Relaxed structures from a DFT study of Ti substituting for Al at the Σ5 (310)[001] symmetric tilt grain boundary in CsCl-type NiAl

They can include metastable forms and reference structures, such as a clean host or a free molecule. Learned potentials proposed many of the starting structures, and made any amorphous part.

A slab (Al83Ni84Ti, net moment 1.6 μB), relaxed in r2SCAN with the first 24 atoms held:
168
Lattice="8.5913 0 0 0 9.056 0 0 0 38.56" pbc="T T F"
Al 1.433 8.987 15.665
Al 4.297 8.987 15.665
Al 7.16 8.987 15.665
Al 1.433 2.622 16.239
Al 4.297 2.622 16.239
Al 7.16 2.622 16.239
Ni 0.001 7.125 16.329
Ni 2.865 7.125 16.329
Ni 5.728 7.125 16.329
Ni 0.001 0.925 17.533
Ni 2.865 0.925 17.533
Ni 5.728 0.925 17.533
Al 1.433 5.325 17.505
Al 4.297 5.325 17.505
Al 7.16 5.325 17.505
Ni 0.001 7.131 18.692
Ni 2.865 7.131 18.692
Ni 5.728 7.131 18.692
Al 1.433 2.632 18.786
Al 4.297 2.632 18.786
Al 7.16 2.632 18.786
Al 1.433 8.985 19.389
Al 4.297 8.985 19.389
Al 7.16 8.985 19.389
Al 1.435 8.847 6.502
Al 4.31 8.873 6.487
Al 7.151 8.872 6.487
Ni 2.88 4.566 6.558
Ni 5.728 4.577 6.621
Ni 8.579 4.566 6.558
Al 1.434 2.701 7.203
Al 4.316 2.733 7.264
Al 7.143 2.734 7.265
Ni 2.877 7.173 7.377
Ni 5.73 7.173 7.393
Ni 8.584 7.174 7.379
Ni 2.883 0.902 8.129
Ni 8.577 0.902 8.129
Ni 5.73 0.874 8.153
Ti 1.434 5.343 8.209
Al 4.304 5.384 8.314
Al 7.155 5.384 8.313
Ni 0.004 3.5 9.2
Ni 2.864 3.5 9.201
Ni 5.73 3.511 9.224
Al 1.435 8.089 9.158
Al 4.294 8.079 9.168
Al 7.166 8.079 9.169
Al 1.435 1.698 10.021
Al 4.3 1.693 10.033
Al 7.16 1.693 10.033
Ni 0.009 6.275 10.127
Ni 2.859 6.276 10.129
Ni 5.729 6.285 10.148
Al 1.434 4.436 10.981
Al 4.291 4.442 10.979
Al 7.169 4.442 10.978
Ni 0.004 8.963 10.998
Ni 2.864 8.962 10.998
Ni 5.729 8.957 10.995
Ni 0 2.599 11.856
Ni 2.868 2.599 11.857
Ni 5.73 2.607 11.85
Al 1.433 7.173 11.924
Al 4.296 7.178 11.933
Al 7.163 7.179 11.933
Al 1.433 0.805 12.781
Al 4.298 0.804 12.781
Al 7.16 0.804 12.781
Ni -0.001 5.354 12.797
Ni 2.868 5.354 12.798
Ni 5.73 5.351 12.792
Al 1.434 3.542 13.665
Al 4.296 3.542 13.667
Al 7.162 3.542 13.667
Ni 0.004 8.092 13.774
Ni 2.864 8.092 13.774
Ni 5.729 8.095 13.772
Ni 0.001 1.693 14.534
Ni 2.866 1.692 14.534
Ni 5.729 1.696 14.533
Al 1.433 6.257 14.604
Al 4.298 6.259 14.604
Al 7.159 6.259 14.604
Ni 0 4.488 15.507
Ni 2.866 4.488 15.507
Ni 5.729 4.485 15.506
Ni 0.001 4.506 19.5
Ni 2.865 4.506 19.5
Ni 5.729 4.506 19.498
Al 1.433 6.27 20.427
Al 4.297 6.27 20.427
Al 7.161 6.271 20.427
Ni 0.001 1.699 20.488
Ni 2.865 1.699 20.488
Ni 5.728 1.699 20.488
Al 1.433 3.563 21.346
Al 4.297 3.563 21.346
Al 7.161 3.563 21.346
Ni 0.002 8.091 21.275
Ni 2.865 8.091 21.275
Ni 5.729 8.091 21.275
Ni 0.002 5.371 22.235
Ni 2.866 5.371 22.235
Ni 5.729 5.371 22.235
Al 1.433 0.814 22.254
Al 4.297 0.814 22.254
Al 7.161 0.814 22.254
Ni 0.002 2.644 23.149
Ni 2.866 2.644 23.149
Ni 5.73 2.644 23.149
Al 1.434 7.18 23.131
Al 4.298 7.181 23.131
Al 7.162 7.181 23.131
Al 1.434 4.463 24.048
Al 4.298 4.463 24.049
Al 7.162 4.463 24.049
Ni 0.003 8.975 24.059
Ni 2.866 8.975 24.059
Ni 5.73 8.975 24.059
Al 1.435 1.743 24.946
Al 4.299 1.743 24.946
Al 7.162 1.743 24.945
Ni 0.003 6.265 24.961
Ni 2.867 6.265 24.961
Ni 5.73 6.265 24.962
Ni 0.003 3.556 25.851
Ni 2.867 3.556 25.851
Ni 5.731 3.556 25.851
Al 1.435 8.072 25.861
Al 4.299 8.072 25.861
Al 7.163 8.072 25.861
Ni 0.003 0.859 26.746
Ni 2.867 0.859 26.746
Ni 5.731 0.859 26.746
Al 1.435 5.348 26.796
Al 4.299 5.348 26.796
Al 7.163 5.348 26.796
Al 1.436 2.677 27.666
Al 4.299 2.677 27.666
Al 7.163 2.677 27.666
Ni 0.004 7.143 27.661
Ni 2.867 7.143 27.661
Ni 5.731 7.143 27.661
Al 1.436 8.982 28.52
Al 4.299 8.983 28.52
Al 7.163 8.983 28.52
Ni 0.004 4.467 28.676
Ni 2.868 4.467 28.676
Ni 5.731 4.467 28.676
Ni 0.004 1.724 29.398
Ni 2.867 1.724 29.398
Ni 5.731 1.724 29.398
Al 1.436 6.289 29.569
Al 4.299 6.289 29.569
Al 7.163 6.289 29.569
Ni 0.004 8.129 30.23
Ni 2.868 8.129 30.23
Ni 5.731 8.129 30.23
Al 1.436 3.507 30.442
Al 4.299 3.507 30.442
Al 7.163 3.507 30.442
Al 1.436 0.707 31.291
Al 4.3 0.707 31.291
Al 7.163 0.707 31.291
Ni 0.004 2.457 32.029
Ni 2.868 2.457 32.029
Ni 5.732 2.457 32.028

A slab (Al83Ni84Ti, net moment 1.6 μB), relaxed in r2SCAN with the first 24 atoms held:
168
Lattice="8.5913 0 0 0 9.056 0 0 0 38.56" pbc="T T F"
Al 1.433 8.987 15.665
Al 4.297 8.987 15.665
Al 7.16 8.987 15.665
Al 1.433 2.622 16.239
Al 4.297 2.622 16.239
Al 7.16 2.622 16.239
Ni 0.001 7.125 16.329
Ni 2.865 7.125 16.329
Ni 5.728 7.125 16.329
Ni 0.001 0.925 17.533
Ni 2.865 0.925 17.533
Ni 5.728 0.925 17.533
Al 1.433 5.325 17.505
Al 4.297 5.325 17.505
Al 7.16 5.325 17.505
Ni 0.001 7.131 18.692
Ni 2.865 7.131 18.692
Ni 5.728 7.131 18.692
Al 1.433 2.632 18.786
Al 4.297 2.632 18.786
Al 7.16 2.632 18.786
Al 1.433 8.985 19.389
Al 4.297 8.985 19.389
Al 7.16 8.985 19.389
Al 1.434 8.816 6.508
Al 4.286 8.843 6.507
Al 7.173 8.844 6.507
Ni 2.939 4.604 6.611
Ni 5.73 4.574 6.641
Ni 8.519 4.604 6.612
Ti 1.434 2.795 7.144
Al 4.321 2.706 7.231
Al 7.138 2.706 7.231
Ni 2.885 7.131 7.41
Ni 8.574 7.132 7.411
Ni 5.73 7.151 7.397
Ni 0.008 0.891 8.132
Ni 2.86 0.892 8.132
Ni 5.729 0.849 8.158
Al 1.434 5.388 8.307
Al 4.321 5.373 8.361
Al 7.138 5.373 8.361
Ni 0.038 3.497 9.157
Ni 2.831 3.498 9.158
Ni 5.729 3.488 9.209
Al 1.434 8.082 9.167
Al 4.293 8.076 9.176
Al 7.166 8.076 9.177
Al 1.434 1.689 10.018
Al 4.285 1.697 10.021
Al 7.174 1.698 10.02
Ni 0.007 6.277 10.149
Ni 2.861 6.276 10.149
Ni 5.729 6.295 10.171
Al 1.434 4.427 10.972
Al 4.299 4.43 10.982
Al 7.16 4.43 10.982
Ni 0.004 8.958 11.006
Ni 2.864 8.958 11.006
Ni 5.73 8.963 10.997
Ni 5.73 2.593 11.837
Ni 0.005 2.6 11.85
Ni 2.863 2.6 11.851
Al 1.433 7.179 11.937
Al 4.294 7.179 11.942
Al 7.164 7.179 11.942
Al 1.433 0.807 12.782
Al 4.296 0.806 12.781
Al 7.163 0.806 12.781
Ni 0.004 5.346 12.785
Ni 2.863 5.346 12.785
Ni 5.729 5.355 12.797
Al 1.434 3.538 13.665
Al 4.299 3.539 13.662
Al 7.159 3.539 13.662
Ni 0.002 8.097 13.778
Ni 2.865 8.097 13.778
Ni 5.729 8.096 13.78
Ni 0 1.694 14.539
Ni 2.866 1.694 14.539
Ni 5.729 1.693 14.531
Al 1.433 6.257 14.602
Al 4.296 6.256 14.603
Al 7.162 6.256 14.603
Ni 0.002 4.485 15.504
Ni 2.864 4.486 15.505
Ni 5.729 4.486 15.503
Ni 0.001 4.506 19.497
Ni 2.865 4.506 19.497
Ni 5.729 4.507 19.502
Al 1.433 6.27 20.427
Al 4.297 6.271 20.428
Al 7.161 6.271 20.427
Ni 0.001 1.699 20.488
Ni 2.865 1.699 20.488
Ni 5.728 1.699 20.488
Al 1.433 3.563 21.345
Al 4.297 3.563 21.346
Al 7.161 3.563 21.346
Ni 0.001 8.091 21.275
Ni 2.865 8.091 21.275
Ni 5.729 8.091 21.275
Ni 0.002 5.371 22.235
Ni 2.865 5.372 22.235
Ni 5.729 5.371 22.235
Al 1.433 0.815 22.254
Al 4.297 0.814 22.254
Al 7.161 0.814 22.254
Ni 0.003 2.645 23.15
Ni 2.866 2.645 23.15
Ni 5.73 2.645 23.149
Al 1.434 7.181 23.131
Al 4.298 7.181 23.131
Al 7.162 7.181 23.131
Al 1.434 4.464 24.049
Al 4.298 4.464 24.049
Al 7.162 4.464 24.049
Ni 0.003 8.975 24.059
Ni 2.866 8.975 24.059
Ni 5.73 8.976 24.059
Al 1.435 1.743 24.946
Al 4.299 1.743 24.946
Al 7.162 1.743 24.946
Ni 0.003 6.266 24.962
Ni 2.866 6.266 24.962
Ni 5.73 6.266 24.961
Ni 0.003 3.557 25.851
Ni 2.867 3.557 25.851
Ni 5.73 3.557 25.851
Al 1.435 8.073 25.862
Al 4.299 8.073 25.862
Al 7.162 8.073 25.862
Ni 0.003 0.86 26.747
Ni 2.867 0.86 26.747
Ni 5.731 0.86 26.747
Al 1.435 5.348 26.796
Al 4.299 5.348 26.796
Al 7.162 5.348 26.796
Al 1.436 2.678 27.666
Al 4.299 2.678 27.667
Al 7.163 2.678 27.667
Ni 0.004 7.144 27.661
Ni 2.867 7.144 27.661
Ni 5.731 7.144 27.661
Al 1.435 8.983 28.52
Al 4.299 8.983 28.52
Al 7.163 8.983 28.52
Ni 0.004 4.468 28.676
Ni 2.868 4.468 28.676
Ni 5.731 4.468 28.677
Ni 0.004 1.725 29.399
Ni 2.867 1.725 29.399
Ni 5.731 1.725 29.399
Al 1.436 6.289 29.569
Al 4.299 6.289 29.569
Al 7.163 6.289 29.569
Ni 0.004 8.129 30.23
Ni 2.867 8.129 30.23
Ni 5.731 8.13 30.23
Al 1.436 3.507 30.442
Al 4.299 3.507 30.442
Al 7.163 3.507 30.442
Al 1.436 0.707 31.292
Al 4.3 0.708 31.291
Al 7.164 0.708 31.291
Ni 0.004 2.458 32.029
Ni 2.867 2.458 32.029
Ni 5.731 2.458 32.028

A slab (Al83Ni84Ti, net moment 1.6 μB), relaxed in r2SCAN with the first 24 atoms held:
168
Lattice="8.5913 0 0 0 9.056 0 0 0 38.56" pbc="T T F"
Al 1.433 8.987 15.665
Al 4.297 8.987 15.665
Al 7.16 8.987 15.665
Al 1.433 2.622 16.239
Al 4.297 2.622 16.239
Al 7.16 2.622 16.239
Ni 0.001 7.125 16.329
Ni 2.865 7.125 16.329
Ni 5.728 7.125 16.329
Ni 0.001 0.925 17.533
Ni 2.865 0.925 17.533
Ni 5.728 0.925 17.533
Al 1.433 5.325 17.505
Al 4.297 5.325 17.505
Al 7.16 5.325 17.505
Ni 0.001 7.131 18.692
Ni 2.865 7.131 18.692
Ni 5.728 7.131 18.692
Al 1.433 2.632 18.786
Al 4.297 2.632 18.786
Al 7.16 2.632 18.786
Al 1.433 8.985 19.389
Al 4.297 8.985 19.389
Al 7.16 8.985 19.389
Al 1.434 8.858 6.438
Al 4.294 8.855 6.47
Al 7.165 8.854 6.47
Ni 2.87 4.581 6.628
Ni 5.729 4.608 6.628
Ni 8.587 4.581 6.628
Al 1.433 2.741 7.245
Al 4.306 2.743 7.227
Al 7.151 2.743 7.228
Ni 0 7.136 7.347
Ni 2.867 7.137 7.347
Ni 5.729 7.153 7.359
Ni 0.005 0.893 8.103
Ni 2.863 0.893 8.102
Ni 5.729 0.895 8.112
Al 1.434 5.359 8.325
Al 4.3 5.392 8.328
Al 7.158 5.392 8.328
Ti 1.433 8.067 9.117
Al 4.314 8.087 9.145
Al 7.145 8.087 9.145
Ni 2.881 3.52 9.205
Ni 5.729 3.513 9.198
Ni 8.578 3.52 9.204
Al 1.434 1.718 10.009
Al 4.296 1.694 10.01
Al 7.163 1.694 10.01
Ni 0.001 6.286 10.139
Ni 2.865 6.286 10.139
Ni 5.729 6.281 10.15
Al 1.433 4.441 10.984
Al 4.302 4.437 10.987
Al 7.157 4.437 10.987
Ni 0.008 8.959 10.977
Ni 2.859 8.96 10.978
Ni 5.729 8.966 10.997
Ni 2.87 2.607 11.845
Ni 5.729 2.601 11.841
Ni 8.588 2.608 11.845
Al 1.434 7.179 11.94
Al 4.292 7.185 11.93
Al 7.165 7.185 11.93
Al 1.433 0.803 12.769
Al 4.297 0.808 12.777
Al 7.161 0.808 12.777
Ni 2.87 5.353 12.798
Ni 5.729 5.359 12.796
Ni 8.588 5.354 12.798
Al 1.433 3.542 13.663
Al 4.298 3.54 13.665
Al 7.16 3.541 13.665
Ni 2.869 8.097 13.782
Ni 5.729 8.096 13.772
Ni 8.589 8.097 13.782
Ni 0.003 1.692 14.531
Ni 2.863 1.691 14.531
Ni 5.729 1.693 14.532
Al 1.433 6.26 14.602
Al 4.295 6.259 14.605
Al 7.162 6.259 14.605
Ni 0.002 4.486 15.506
Ni 2.865 4.486 15.506
Ni 5.729 4.486 15.503
Ni 0.001 4.506 19.499
Ni 2.866 4.506 19.499
Ni 5.729 4.506 19.499
Al 1.433 6.271 20.427
Al 4.297 6.271 20.428
Al 7.16 6.271 20.427
Ni 0 1.699 20.488
Ni 2.865 1.699 20.488
Ni 5.729 1.698 20.488
Al 1.433 3.563 21.345
Al 4.298 3.563 21.346
Al 7.161 3.563 21.346
Ni 0.002 8.091 21.275
Ni 2.865 8.091 21.275
Ni 5.729 8.091 21.275
Ni 0.002 5.372 22.235
Ni 2.865 5.372 22.235
Ni 5.729 5.372 22.235
Al 1.433 0.815 22.254
Al 4.297 0.815 22.255
Al 7.161 0.815 22.255
Ni 0.002 2.645 23.149
Ni 2.866 2.645 23.149
Ni 5.73 2.646 23.15
Al 1.434 7.181 23.131
Al 4.298 7.181 23.131
Al 7.161 7.181 23.131
Al 1.434 4.465 24.049
Al 4.298 4.465 24.049
Al 7.162 4.465 24.049
Ni 0.003 8.976 24.059
Ni 2.866 8.976 24.059
Ni 5.73 8.976 24.06
Al 1.435 1.744 24.946
Al 4.298 1.744 24.946
Al 7.162 1.744 24.946
Ni 0.003 6.267 24.962
Ni 2.866 6.267 24.962
Ni 5.73 6.266 24.962
Ni 0.003 3.558 25.851
Ni 2.866 3.558 25.851
Ni 5.73 3.558 25.851
Al 1.435 8.074 25.862
Al 4.298 8.074 25.862
Al 7.162 8.074 25.862
Ni 0.003 0.861 26.747
Ni 2.866 0.861 26.747
Ni 5.73 0.861 26.747
Al 1.435 5.35 26.796
Al 4.298 5.35 26.796
Al 7.162 5.35 26.796
Al 1.435 2.679 27.667
Al 4.299 2.679 27.667
Al 7.163 2.679 27.667
Ni 0.003 7.145 27.662
Ni 2.867 7.145 27.662
Ni 5.731 7.145 27.662
Al 1.435 8.985 28.52
Al 4.299 8.985 28.52
Al 7.163 8.985 28.52
Ni 0.004 4.469 28.676
Ni 2.867 4.469 28.676
Ni 5.731 4.469 28.676
Ni 0.003 1.726 29.399
Ni 2.867 1.727 29.399
Ni 5.731 1.727 29.398
Al 1.435 6.291 29.57
Al 4.299 6.291 29.57
Al 7.163 6.291 29.57
Ni 0.003 8.131 30.23
Ni 2.867 8.131 30.23
Ni 5.731 8.131 30.23
Al 1.435 3.509 30.442
Al 4.299 3.509 30.442
Al 7.163 3.509 30.442
Al 1.436 0.71 31.292
Al 4.299 0.71 31.292
Al 7.163 0.71 31.292
Ni 0.004 2.461 32.029
Ni 2.867 2.461 32.029
Ni 5.731 2.461 32.028
